Relaxed structures: Rb3Na6SbAs2O12

In Rb3Na6SbAs2O12, every Rb atom was replaced by K, Cs or Tl. Each began in the structure of Rb3Na6SbAs2O12, and the atoms and the lattice relaxed within its symmetry.

Rb3Na6SbAs2O12 (I222), relaxed in HSE06 (VASP):
{"group": "I222", "cell": {"a": 5.839, "b": 7.717, "c": 17.526}, "sites": [["As", "4i", 0, 0, 0.3325], ["Na", "4h", 0, 0.2354, 0.5], ["Na", "8k", 0.004, 0.2571, 0.8308], ["O", "8k", 0.1653, 0.1282, 0.2759], ["O", "8k", 0.1736, 0.123, 0.6111], ["O", "8k", 0.1853, 0.1423, 0.9384], ["Rb", "2d", 0, 0.5, 0], ["Rb", "4j", 0, 0.5, 0.3323], ["Sb", "2a", 0, 0, 0]]}

K3Na6SbAs2O12 (I222), relaxed in PBEsol (VASP):
{"group": "I222", "cell": {"a": 5.788, "b": 7.425, "c": 17.364}, "sites": [["As", "4i", 0, 0, 0.3329], ["K", "2d", 0, 0.5, 0], ["K", "4j", 0, 0.5, 0.3332], ["Na", "4h", 0, 0.2358, 0.5], ["Na", "8k", 0.0023, 0.257, 0.8308], ["O", "8k", 0.1709, 0.1317, 0.2746], ["O", "8k", 0.1784, 0.1272, 0.609], ["O", "8k", 0.1908, 0.1452, 0.9363], ["Sb", "2a", 0, 0, 0]]}

K3Na6SbAs2O12 (I222), relaxed in r2SCAN (VASP):
{"group": "I222", "cell": {"a": 5.777, "b": 7.348, "c": 17.33}, "sites": [["As", "4i", 0, 0, 0.3329], ["K", "2d", 0, 0.5, 0], ["K", "4j", 0, 0.5, 0.3329], ["Na", "4h", 0, 0.2359, 0.5], ["Na", "8k", 0.0023, 0.2574, 0.8307], ["O", "8k", 0.1699, 0.1321, 0.275], ["O", "8k", 0.1769, 0.1281, 0.6095], ["O", "8k", 0.1896, 0.1464, 0.9367], ["Sb", "2a", 0, 0, 0]]}

Cs3Na6SbAs2O12 (I222), relaxed in PBEsol (VASP):
{"group": "I222", "cell": {"a": 5.93, "b": 7.835, "c": 17.788}, "sites": [["As", "4i", 0, 0, 0.3324], ["Cs", "2d", 0, 0.5, 0], ["Cs", "4j", 0, 0.5, 0.3322], ["Na", "4h", 0, 0.2363, 0.5], ["Na", "8k", 0.0039, 0.2568, 0.8309], ["O", "8k", 0.1643, 0.1291, 0.2763], ["O", "8k", 0.1718, 0.1243, 0.6116], ["O", "8k", 0.183, 0.1435, 0.9391], ["Sb", "2a", 0, 0, 0]]}

Tl3Na6SbAs2O12 (I222), relaxed in PBEsol (VASP):
{"group": "I222", "cell": {"a": 5.802, "b": 7.572, "c": 17.404}, "sites": [["As", "4i", 0, 0, 0.3329], ["Na", "4h", 0, 0.234, 0.5], ["Na", "8k", 0.002, 0.258, 0.8302], ["O", "8k", 0.1691, 0.1314, 0.2753], ["O", "8k", 0.1773, 0.1262, 0.6092], ["O", "8k", 0.1904, 0.1434, 0.9365], ["Sb", "2a", 0, 0, 0], ["Tl", "2d", 0, 0.5, 0], ["Tl", "4j", 0, 0.5, 0.335]]}

Tl3Na6SbAs2O12 (I222), relaxed in r2SCAN (VASP):
{"group": "I222", "cell": {"a": 5.786, "b": 7.607, "c": 17.345}, "sites": [["As", "4i", 0, 0, 0.3326], ["Na", "4h", 0, 0.233, 0.5], ["Na", "8k", 0.0025, 0.2589, 0.8303], ["O", "8k", 0.1672, 0.131, 0.2754], ["O", "8k", 0.1762, 0.125, 0.61], ["O", "8k", 0.1888, 0.1437, 0.9372], ["Sb", "2a", 0, 0, 0], ["Tl", "2d", 0, 0.5, 0], ["Tl", "4j", 0, 0.5, 0.3345]]}

K3Na6SbAs2O12 (I222), held on the lattice of Rb3Na6SbAs2O12, relaxed in HSE06 (VASP):
{"group": "I222", "cell": {"a": 5.839, "b": 7.717, "c": 17.525}, "sites": [["As", "4i", 0, 0, 0.3327], ["K", "2d", 0, 0.5, 0], ["K", "4j", 0, 0.5, 0.3332], ["Na", "4h", 0, 0.2355, 0.5], ["Na", "8k", 0.0041, 0.2571, 0.8307], ["O", "8k", 0.1661, 0.1275, 0.2757], ["O", "8k", 0.1752, 0.1215, 0.6104], ["O", "8k", 0.1872, 0.1401, 0.9377], ["Sb", "2a", 0, 0, 0]]}

K3Na6SbAs2O12 (I222), held on the lattice of Rb3Na6SbAs2O12, relaxed in PBEsol (VASP):
{"group": "I222", "cell": {"a": 5.848, "b": 7.577, "c": 17.546}, "sites": [["As", "4i", 0, 0, 0.3329], ["K", "2d", 0, 0.5, 0], ["K", "4j", 0, 0.5, 0.3335], ["Na", "4h", 0, 0.236, 0.5], ["Na", "8k", 0.0031, 0.257, 0.8308], ["O", "8k", 0.1687, 0.1304, 0.2752], ["O", "8k", 0.177, 0.125, 0.6095], ["O", "8k", 0.1891, 0.1431, 0.9369], ["Sb", "2a", 0, 0, 0]]}

K3Na6SbAs2O12 (I222), held on the lattice of Rb3Na6SbAs2O12, relaxed in r2SCAN (VASP):
{"group": "I222", "cell": {"a": 5.834, "b": 7.554, "c": 17.509}, "sites": [["As", "4i", 0, 0, 0.3327], ["K", "2d", 0, 0.5, 0], ["K", "4j", 0, 0.5, 0.3331], ["Na", "4h", 0, 0.2347, 0.5], ["Na", "8k", 0.0032, 0.2575, 0.831], ["O", "8k", 0.1672, 0.1305, 0.2755], ["O", "8k", 0.1761, 0.1245, 0.6101], ["O", "8k", 0.1879, 0.1438, 0.9374], ["Sb", "2a", 0, 0, 0]]}
